Relaxed structures from a DFT study of one Mn atom on free-standing monolayer 1H-MoSe2 with one Mo vacancy

They can include metastable forms and reference structures, such as a clean host or a free molecule. Learned potentials proposed many of the starting structures, and made any amorphous part.

A slab (MnMo26Se54, net moment 3 μB), relaxed in r2SCAN+rVV10:
81
Lattice="14.8664 8.5831 0 -14.8664 8.5831 0 0 0 17" pbc="T T F"
Se -4.959 4.747 6.844
Se -1.644 4.737 6.834
Se 1.65 4.75 6.829
Se 4.952 4.766 6.845
Se -9.918 7.619 6.83
Se -6.611 7.608 6.84
Se -3.305 7.6 6.844
Se -0.003 7.606 6.847
Se 3.294 7.619 6.84
Se 6.592 7.622 6.842
Se 9.88 7.602 6.834
Se -11.53 10.497 6.826
Se -8.252 10.47 6.845
Se -4.959 10.462 6.842
Se -1.658 10.468 6.841
Se 1.643 10.48 6.844
Se 4.94 10.486 6.845
Se 8.247 10.478 6.842
Se 11.559 10.467 6.844
Se -6.621 13.331 6.843
Se -3.332 13.319 6.834
Se -0.012 13.341 6.844
Se 6.596 13.341 6.848
Se 3.291 13.356 6.834
Se 0.019 1.803 6.918
Se -13.288 7.681 6.92
Se -1.669 16.19 6.881
Mo -1.66 2.849 8.5
Mo 1.723 2.864 8.5
Mo -6.61 5.706 8.501
Mo -3.298 5.689 8.501
Mo -0.001 5.69 8.5
Mo 3.29 5.715 8.5
Mo 6.6 5.715 8.501
Mo -11.514 8.625 8.5
Mo -8.262 8.556 8.501
Mo -4.959 8.555 8.501
Mo -1.657 8.562 8.5
Mo 1.648 8.571 8.5
Mo 4.941 8.576 8.501
Mo 8.244 8.57 8.501
Mo 11.512 8.551 8.501
Mo -9.899 11.439 8.5
Mo -6.606 11.423 8.501
Mo -3.312 11.418 8.501
Mo -0.012 11.428 8.5
Mo 3.289 11.447 8.501
Mo 6.597 11.431 8.501
Mo 9.902 11.423 8.501
Mo -4.973 14.282 8.501
Mo -1.694 14.258 8.5
Mo 1.648 14.285 8.5
Mo 4.938 14.302 8.501
Mn -0.109 17.096 8.5
Se 0.019 1.803 10.082
Se -13.288 7.682 10.081
Se -1.669 16.19 10.119
Se -4.958 4.747 10.158
Se -1.644 4.737 10.166
Se 1.65 4.749 10.171
Se 4.952 4.766 10.157
Se -9.919 7.619 10.171
Se -6.611 7.608 10.161
Se -3.305 7.6 10.157
Se -0.003 7.606 10.154
Se 3.294 7.619 10.161
Se 6.592 7.622 10.159
Se 9.88 7.602 10.168
Se -11.531 10.497 10.174
Se -8.253 10.47 10.157
Se -4.959 10.462 10.159
Se -1.658 10.467 10.16
Se 1.642 10.48 10.158
Se 4.94 10.486 10.157
Se 8.247 10.478 10.16
Se 11.559 10.467 10.157
Se -6.621 13.331 10.159
Se -3.332 13.32 10.167
Se -0.012 13.341 10.157
Se 6.596 13.342 10.154
Se 3.291 13.356 10.167

A slab (MnMo26Se54, net moment 3 μB), relaxed in r2SCAN+rVV10:
81
Lattice="14.8664 8.5831 0 -14.8664 8.5831 0 0 0 17" pbc="T T F"
Se -3.298 1.907 6.843
Se 3.295 1.906 6.844
Se -4.963 4.77 6.841
Se -1.656 4.793 6.833
Se 1.653 4.793 6.834
Se 4.959 4.77 6.841
Se -9.933 7.622 6.835
Se -6.623 7.63 6.845
Se -3.317 7.631 6.842
Se -0.001 7.636 6.843
Se 3.314 7.631 6.842
Se 6.62 7.63 6.844
Se 9.929 7.623 6.833
Se -8.267 10.488 6.844
Se -4.964 10.488 6.84
Se -1.664 10.479 6.844
Se 1.661 10.479 6.845
Se 4.96 10.489 6.841
Se 8.263 10.489 6.843
Se -3.3 13.347 6.829
Se -0.001 13.304 6.826
Se 3.297 13.347 6.83
Se -6.602 13.35 6.847
Se 6.598 13.351 6.848
Se -0.001 1.917 6.881
Se -1.562 16.233 6.918
Se 1.56 16.233 6.919
Mn -0.001 0.112 8.5
Mo -4.954 2.864 8.5
Mo -1.661 2.904 8.499
Mo 1.659 2.905 8.5
Mo 4.951 2.864 8.501
Mo -6.614 5.722 8.501
Mo -3.313 5.726 8.5
Mo -0.001 5.733 8.5
Mo 3.31 5.726 8.501
Mo 6.61 5.722 8.5
Mo -11.559 8.58 8.501
Mo -8.281 8.579 8.501
Mo -4.969 8.584 8.501
Mo -1.662 8.577 8.501
Mo 1.659 8.577 8.501
Mo 4.965 8.584 8.501
Mo 8.278 8.579 8.5
Mo 11.557 8.58 8.499
Mo -6.611 11.439 8.501
Mo -3.317 11.444 8.5
Mo -0.002 11.42 8.5
Mo 3.314 11.444 8.501
Mo 6.608 11.439 8.501
Mo -1.63 14.226 8.499
Mo 1.627 14.226 8.5
Mo -4.94 14.306 8.499
Mo 4.937 14.306 8.502
Se -0.001 1.917 10.118
Se -1.563 16.233 10.081
Se 1.559 16.233 10.082
Se -3.298 1.906 10.155
Se 3.294 1.907 10.157
Se -4.962 4.769 10.16
Se -1.656 4.792 10.166
Se 1.653 4.793 10.167
Se 4.959 4.77 10.16
Se -9.933 7.623 10.167
Se -6.623 7.63 10.158
Se -3.317 7.631 10.159
Se -0.002 7.636 10.159
Se 3.314 7.631 10.159
Se 6.62 7.63 10.157
Se 9.93 7.623 10.165
Se -8.267 10.489 10.158
Se -4.963 10.489 10.161
Se -1.664 10.479 10.157
Se 1.66 10.479 10.157
Se 4.96 10.488 10.162
Se 8.264 10.488 10.157
Se -3.3 13.347 10.17
Se -0.002 13.304 10.174
Se 3.297 13.347 10.172
Se -6.601 13.351 10.153
Se 6.598 13.35 10.155

A slab (MnMo26Se54, net moment 3 μB), relaxed in r2SCAN+rVV10:
81
Lattice="14.8664 8.5831 0 -14.8664 8.5831 0 0 0 17" pbc="T T F"
Se -3.346 1.931 6.826
Se -8.255 4.765 6.843
Se -4.961 4.784 6.844
Se -1.659 4.766 6.829
Se 1.634 4.754 6.835
Se 4.949 4.763 6.844
Se 8.26 4.775 6.847
Se -9.889 7.619 6.835
Se -6.601 7.639 6.842
Se -3.303 7.637 6.84
Se -0.006 7.624 6.847
Se 3.295 7.617 6.845
Se 6.6 7.624 6.84
Se 9.908 7.636 6.829
Se -11.569 10.483 6.846
Se -8.257 10.494 6.842
Se -4.949 10.503 6.844
Se -1.651 10.498 6.844
Se 1.649 10.485 6.842
Se 4.949 10.479 6.842
Se 8.242 10.487 6.844
Se 3.323 13.337 6.835
Se -3.301 13.373 6.835
Se 0.002 13.359 6.846
Se -0.029 1.818 6.919
Se -13.206 7.623 6.883
Se 13.276 7.698 6.92
Mo -4.978 2.873 8.5
Mo -1.734 2.881 8.5
Mo 1.649 2.867 8.501
Mo -9.903 5.717 8.502
Mo -6.609 5.732 8.501
Mo -3.299 5.732 8.5
Mo -0.009 5.707 8.501
Mo 3.288 5.706 8.501
Mo 6.599 5.723 8.5
Mo 9.919 5.736 8.5
Mn -14.77 8.526 8.502
Mo -11.521 8.568 8.502
Mo -8.253 8.587 8.501
Mo -4.95 8.593 8.5
Mo -1.657 8.588 8.501
Mo 1.648 8.579 8.501
Mo 4.949 8.572 8.501
Mo 8.251 8.573 8.5
Mo 11.503 8.643 8.5
Mo -9.912 11.44 8.501
Mo -6.607 11.448 8.501
Mo 0.003 11.446 8.502
Mo 3.302 11.435 8.502
Mo 6.596 11.44 8.501
Mo -3.299 11.464 8.501
Mo -1.658 14.303 8.501
Mo 1.685 14.276 8.503
Se -0.03 1.819 10.083
Se -13.206 7.624 10.121
Se 13.275 7.698 10.083
Se -3.347 1.931 10.174
Se -8.254 4.765 10.159
Se -4.961 4.783 10.156
Se -1.66 4.766 10.171
Se 1.634 4.754 10.167
Se 4.949 4.764 10.158
Se 8.26 4.775 10.154
Se -9.888 7.619 10.169
Se -6.6 7.639 10.159
Se -3.304 7.636 10.161
Se -0.006 7.623 10.154
Se 3.295 7.617 10.157
Se 6.601 7.624 10.161
Se 9.907 7.636 10.171
Se -11.569 10.484 10.158
Se -8.256 10.495 10.16
Se -4.949 10.503 10.157
Se -1.652 10.497 10.158
Se 1.649 10.485 10.161
Se 4.95 10.479 10.16
Se 8.243 10.487 10.156
Se 3.323 13.337 10.169
Se -3.301 13.373 10.167
Se 0.001 13.359 10.158
